Relaxed structures from a DFT study of gaseous nBuSH; name: 1-butanethiol

They can include metastable forms and fragments. An ion may have rearranged or come apart. Learned potentials proposed many of the starting structures.

The neutral form of the molecule with SMILES CCCCS (4 C, 10 H and 1 S atoms, singlet), relaxed in ωB97X-D3(BJ):
15
pbc="F F F"
C -2.04 0.637 -0.087
C -0.846 -0.315 -0.129
C 0.429 0.307 0.44
C 1.648 -0.613 0.406
S 2.212 -1.073 -1.255
H -2.946 0.165 -0.497
H -1.842 1.548 -0.676
H -2.265 0.953 0.946
H -1.081 -1.234 0.438
H -0.657 -0.635 -1.167
H 0.253 0.604 1.49
H 0.663 1.24 -0.105
H 2.491 -0.17 0.956
H 1.418 -1.574 0.894
H 2.564 0.159 -1.654

The cation of the molecule with SMILES CCCCS (4 C, 10 H and 1 S atoms, charge +1, doublet), relaxed in ωB97X-D3(BJ):
15
pbc="F F F"
C -1.414 -0.281 -0.788
C -1.035 0.201 0.599
C 0.321 0.908 0.657
C 1.494 -0.038 0.342
S 1.5 -0.515 -1.382
H -2.352 -0.859 -0.798
H -0.657 -1.012 -1.194
H -1.493 0.539 -1.519
H -1.801 0.916 0.946
H -1.051 -0.635 1.318
H 0.512 1.301 1.667
H 0.344 1.774 -0.027
H 2.455 0.494 0.473
H 1.499 -0.941 0.968
H 1.678 -1.85 -1.262

The anion of the molecule with SMILES CCCCS (4 C, 10 H and 1 S atoms, charge -1, doublet), relaxed in ωB97X-D3(BJ):
15
pbc="F F F"
C -1.677 0.625 -0.292
C -0.776 -0.511 0.19
C 0.538 0.002 0.79
C 1.457 -1.071 1.255
S 1.408 1.683 -2.451
H -2.606 0.24 -0.745
H -1.14 1.228 -1.045
H -1.959 1.287 0.546
H -1.305 -1.144 0.928
H -0.531 -1.163 -0.668
H 0.326 0.706 1.619
H 1.041 0.613 0.002
H 2.304 -0.836 1.908
H 1.488 -2.033 0.729
H 1.433 0.375 -2.766

The neutral form of the molecule with SMILES CCCC[S] (4 C, 9 H and 1 S atoms, doublet), relaxed in ωB97X-D3(BJ):
14
pbc="F F F"
C -1.954 -0.306 0.084
C -0.48 -0.555 -0.224
C 0.418 0.62 0.16
C 1.897 0.362 -0.121
S 2.648 -0.938 0.851
H -2.108 -0.128 1.161
H -2.332 0.578 -0.456
H -2.577 -1.167 -0.205
H -0.133 -1.457 0.311
H -0.353 -0.769 -1.301
H 0.292 0.848 1.233
H 0.104 1.522 -0.395
H 2.071 0.131 -1.186
H 2.507 1.26 0.087

The cation of the molecule with SMILES CCCC[S] (4 C, 9 H and 1 S atoms, charge +1, singlet), relaxed in ωB97X-D3(BJ):
14
pbc="F F F"
C 1.14 0.829 0.218
C 0.848 -0.66 0.388
C -0.663 -0.776 0.595
C -1.353 0.069 -0.485
S -0.206 1.458 -0.832
H 0.265 1.05 -2.027
H 2.096 1.084 -0.26
H 1.052 1.393 1.159
H 1.414 -1.062 1.241
H 1.167 -1.214 -0.511
H -0.939 -0.399 1.592
H -1.014 -1.816 0.531
H -2.308 0.511 -0.175
H -1.498 -0.466 -1.434

The anion of the molecule with SMILES CCCC[S] (4 C, 9 H and 1 S atoms, charge -1, singlet), relaxed in ωB97X-D3(BJ):
14
pbc="F F F"
C -1.545 -0.52 0.185
C -0.337 -0.648 -0.743
C 0.655 0.513 -0.625
C 1.224 0.73 0.786
S 2.052 -0.722 1.502
H -1.22 -0.573 1.236
H -2.075 0.439 0.034
H -2.271 -1.335 0.016
H -0.678 -0.732 -1.793
H 0.207 -1.573 -0.491
H 0.161 1.448 -0.971
H 1.498 0.323 -1.314
H 0.403 1.068 1.447
H 1.927 1.582 0.732

The neutral form of the molecule with SMILES CCC[CH]S (4 C, 9 H and 1 S atoms, doublet), relaxed in ωB97X-D3(BJ):
14
pbc="F F F"
C -1.701 0.139 0.142
C -0.499 -0.793 0.275
C 0.804 -0.058 0.65
C 1.247 0.968 -0.346
S 1.797 0.553 -1.924
H -1.54 0.882 -0.655
H -2.617 -0.421 -0.102
H -1.883 0.689 1.081
H -0.701 -1.562 1.04
H -0.344 -1.333 -0.675
H 1.605 -0.809 0.785
H 0.673 0.435 1.628
H 0.998 2.026 -0.232
H 2.161 -0.715 -1.666

The cation of the molecule with SMILES CCC[CH]S (4 C, 9 H and 1 S atoms, charge +1, singlet), relaxed in ωB97X-D3(BJ):
14
pbc="F F F"
C -1.992 -0.608 -0.148
C -0.725 0.065 0.377
C 0.482 -0.216 -0.513
C 1.766 0.374 -0.119
S 1.926 1.301 1.219
H -2.247 -0.248 -1.157
H -2.845 -0.389 0.51
H -1.874 -1.702 -0.193
H -0.88 1.157 0.442
H -0.51 -0.288 1.401
H 0.681 -1.304 -0.627
H 0.32 0.106 -1.564
H 2.652 0.186 -0.741
H 3.247 1.565 1.112

The anion of the molecule with SMILES CCC[CH]S (4 C, 9 H and 1 S atoms, charge -1, singlet), relaxed in ωB97X-D3(BJ):
14
pbc="F F F"
C -1.824 -0.131 0.338
C -0.475 -0.844 0.266
C 0.72 0.093 0.52
C 0.924 1.161 -0.538
S 1.503 0.56 -2.07
H -1.811 0.732 -0.346
H -2.663 -0.798 0.066
H -2.015 0.254 1.357
H -0.457 -1.686 0.988
H -0.348 -1.286 -0.738
H 1.621 -0.564 0.664
H 0.562 0.59 1.501
H 1.545 1.996 -0.172
H 2.718 -0.077 -1.835
